Relaxed crystal structures

CeRuPN (P4/nmm), relaxed in r2SCAN:
{"group": "P4/nmm", "origin": 2, "cell": {"a": 4.001, "c": 8.184}, "sites": [["Ce", "2c", 0.25, 0.25, 0.3661], ["Ru", "2a", 0.75, 0.25, 0], ["P", "2c", 0.25, 0.25, 0.8593], ["N", "2b", 0.75, 0.25, 0.5]]}

CeRuAsN (P4/nmm), relaxed in r2SCAN:
{"group": "P4/nmm", "origin": 2, "cell": {"a": 4.054, "c": 8.346}, "sites": [["Ce", "2c", 0.25, 0.25, 0.3712], ["Ru", "2a", 0.75, 0.25, 0], ["As", "2c", 0.25, 0.25, 0.8431], ["N", "2b", 0.75, 0.25, 0.5]]}

CeOsAsN (P4/nmm), relaxed in r2SCAN:
{"group": "P4/nmm", "origin": 2, "cell": {"a": 4.062, "c": 8.329}, "sites": [["Ce", "2c", 0.25, 0.25, 0.3711], ["Os", "2a", 0.75, 0.25, 0], ["As", "2c", 0.25, 0.25, 0.8384], ["N", "2b", 0.75, 0.25, 0.5]]}

CeFePN (P4/nmm), relaxed in r2SCAN:
{"group": "P4/nmm", "origin": 2, "cell": {"a": 3.915, "c": 8.345}, "sites": [["Ce", "2c", 0.25, 0.25, 0.3638], ["Fe", "2a", 0.75, 0.25, 0], ["P", "2c", 0.25, 0.25, 0.8549], ["N", "2b", 0.75, 0.25, 0.5]]}

CeFePN (P4/nmm), relaxed in r2SCAN:
{"group": "P4/nmm", "origin": 2, "cell": {"a": 3.747, "c": 7.835}, "sites": [["Ce", "2c", 0.25, 0.25, 0.6712], ["Fe", "2a", 0.75, 0.25, 0], ["P", "2c", 0.25, 0.25, 0.1419], ["N", "2c", 0.25, 0.25, 0.3632]]}

CeOsPN (P4/nmm), relaxed in r2SCAN:
{"group": "P4/nmm", "origin": 2, "cell": {"a": 3.991, "c": 7.876}, "sites": [["Ce", "2c", 0.25, 0.25, 0.6663], ["Os", "2a", 0.75, 0.25, 0], ["P", "2c", 0.25, 0.25, 0.1502], ["N", "2c", 0.25, 0.25, 0.3645]]}

CeTcPN (P4/nmm), relaxed in r2SCAN:
{"group": "P4/nmm", "origin": 2, "cell": {"a": 4.024, "c": 8.267}, "sites": [["Ce", "2c", 0.25, 0.25, 0.3688], ["Tc", "2a", 0.75, 0.25, 0], ["P", "2c", 0.25, 0.25, 0.855], ["N", "2b", 0.75, 0.25, 0.5]]}

CeRhGeN (P4/nmm), relaxed in r2SCAN:
{"group": "P4/nmm", "origin": 2, "cell": {"a": 4.072, "c": 8.32}, "sites": [["Ce", "2c", 0.25, 0.25, 0.373], ["Rh", "2a", 0.75, 0.25, 0], ["Ge", "2c", 0.25, 0.25, 0.8434], ["N", "2b", 0.75, 0.25, 0.5]]}

CeRhPN (P4/nmm), relaxed in r2SCAN:
{"group": "P4/nmm", "origin": 2, "cell": {"a": 3.952, "c": 8.382}, "sites": [["Ce", "2c", 0.25, 0.25, 0.3666], ["Rh", "2a", 0.75, 0.25, 0], ["P", "2c", 0.25, 0.25, 0.8494], ["N", "2b", 0.75, 0.25, 0.5]]}

CeOsPN (P4/nmm), relaxed in r2SCAN:
{"group": "P4/nmm", "origin": 2, "cell": {"a": 3.742, "c": 9.084}, "sites": [["Ce", "2c", 0.25, 0.25, 0.6379], ["P", "2a", 0.75, 0.25, 0], ["Os", "2c", 0.25, 0.25, 0.153], ["N", "2c", 0.25, 0.25, 0.3781]]}
